Relaxed structures from a DFT study of (CH3)3CNH2 adsorbed on Ru(0001)

They can include metastable forms and reference structures, such as a clean host or a free molecule. Learned potentials proposed many of the starting structures, and made any amorphous part.

A slab (C4H11NRu64), relaxed in rev-vdW-DF2 with the first 32 atoms held:
80
Lattice="10.8425 0 0 -5.4212 9.3898 0 0 0 25" pbc="T T F"
Ru 0 1.565 6
Ru 2.711 1.565 6
Ru 5.421 1.565 6
Ru 8.132 1.565 6
Ru -1.355 3.912 6
Ru 1.355 3.912 6
Ru 4.066 3.912 6
Ru 6.777 3.912 6
Ru -2.711 6.26 6
Ru 0 6.26 6
Ru 2.711 6.26 6
Ru 5.421 6.26 6
Ru -4.066 8.607 6
Ru -1.355 8.607 6
Ru 1.355 8.607 6
Ru 4.066 8.607 6
Ru 1.355 0.783 8.138
Ru 4.066 0.783 8.138
Ru 6.777 0.783 8.138
Ru 9.487 0.783 8.138
Ru 0 3.13 8.138
Ru 2.711 3.13 8.138
Ru 5.421 3.13 8.138
Ru 8.132 3.13 8.138
Ru -1.355 5.477 8.138
Ru 1.355 5.477 8.138
Ru 4.066 5.477 8.138
Ru 6.777 5.477 8.138
Ru -2.711 7.825 8.138
Ru 0 7.825 8.138
Ru 2.711 7.825 8.138
Ru 5.421 7.825 8.138
Ru 0.009 1.559 10.272
Ru 2.72 1.557 10.274
Ru 5.425 1.558 10.274
Ru 8.137 1.56 10.271
Ru -1.348 3.911 10.265
Ru 1.363 3.91 10.27
Ru 4.073 3.907 10.258
Ru 6.782 3.909 10.27
Ru -2.703 6.256 10.273
Ru 0.007 6.257 10.272
Ru 2.719 6.256 10.268
Ru 5.427 6.256 10.265
Ru -4.058 8.604 10.263
Ru -1.349 8.603 10.271
Ru 1.361 8.604 10.264
Ru 4.073 8.602 10.269
Ru 1.328 0.788 12.324
Ru 6.81 0.789 12.325
Ru 9.49 0.776 12.335
Ru 0.009 3.128 12.332
Ru 8.13 3.128 12.332
Ru 2.699 3.152 12.321
Ru 5.441 3.153 12.323
Ru -1.352 5.469 12.331
Ru 1.363 5.474 12.333
Ru 4.068 5.467 12.336
Ru 6.775 5.473 12.332
Ru -2.724 7.801 12.333
Ru 0.019 7.804 12.331
Ru 2.715 7.825 12.331
Ru 5.422 7.825 12.33
Ru 4.069 0.774 12.406
N 4.061 0.992 14.629
H -2.585 7.878 14.666
H -0.107 7.9 14.684
H 3.243 1.603 14.759
H 4.88 1.601 14.767
C -2.617 8.487 15.595
C -0.105 8.499 15.619
H -3.536 9.093 15.572
H 0.808 9.115 15.622
C -1.366 9.348 15.726
H -2.682 7.777 16.433
H -0.052 7.785 16.453
C 4.037 0.713 17.064
H 3.139 1.344 17.146
H 4.926 1.357 17.163
H 4.034 0.005 17.904

A slab (C4H11NRu64), relaxed in rev-vdW-DF2 with the first 32 atoms held:
80
Lattice="10.8425 0 0 -5.4212 9.3898 0 0 0 25" pbc="T T F"
Ru 0 1.565 6
Ru 2.711 1.565 6
Ru 5.421 1.565 6
Ru 8.132 1.565 6
Ru -1.355 3.912 6
Ru 1.355 3.912 6
Ru 4.066 3.912 6
Ru 6.777 3.912 6
Ru -2.711 6.26 6
Ru 0 6.26 6
Ru 2.711 6.26 6
Ru 5.421 6.26 6
Ru -4.066 8.607 6
Ru -1.355 8.607 6
Ru 1.355 8.607 6
Ru 4.066 8.607 6
Ru 1.355 0.783 8.138
Ru 4.066 0.783 8.138
Ru 6.777 0.783 8.138
Ru 9.487 0.783 8.138
Ru 0 3.13 8.138
Ru 2.711 3.13 8.138
Ru 5.421 3.13 8.138
Ru 8.132 3.13 8.138
Ru -1.355 5.477 8.138
Ru 1.355 5.477 8.138
Ru 4.066 5.477 8.138
Ru 6.777 5.477 8.138
Ru -2.711 7.825 8.138
Ru 0 7.825 8.138
Ru 2.711 7.825 8.138
Ru 5.421 7.825 8.138
Ru 0.008 1.561 10.268
Ru 2.716 1.561 10.265
Ru 5.429 1.561 10.273
Ru 8.139 1.562 10.272
Ru -1.349 3.909 10.264
Ru 1.362 3.907 10.269
Ru 4.074 3.909 10.264
Ru 6.783 3.909 10.271
Ru -2.707 6.253 10.274
Ru 0.005 6.255 10.271
Ru 2.72 6.254 10.272
Ru 5.431 6.252 10.274
Ru -4.058 8.602 10.258
Ru -1.349 8.604 10.27
Ru 1.363 8.606 10.265
Ru 4.074 8.605 10.27
Ru 1.358 0.772 12.336
Ru 4.064 0.779 12.332
Ru 6.78 0.774 12.331
Ru 9.496 0.779 12.333
Ru 0.005 3.13 12.331
Ru 2.712 3.13 12.331
Ru 5.409 3.107 12.333
Ru 8.152 3.109 12.331
Ru -1.322 5.484 12.325
Ru 1.358 5.471 12.335
Ru 4.039 5.483 12.325
Ru -2.691 7.848 12.322
Ru -0.001 7.823 12.332
Ru 2.72 7.823 12.332
Ru 5.41 7.847 12.321
Ru 6.781 5.469 12.406
N 6.776 5.691 14.629
H 5.581 3.178 14.676
H 8.06 3.223 14.685
H -3.257 6.314 14.763
H 5.948 6.29 14.76
C 5.55 3.783 15.606
C 8.061 3.828 15.616
H 4.623 4.377 15.593
H -1.876 4.455 15.608
C 6.79 4.66 15.728
H 5.5 3.072 16.444
H 8.13 3.119 16.454
C 6.772 5.418 17.064
H 5.867 6.04 17.15
H -3.19 6.072 17.157
H 6.781 4.712 17.907
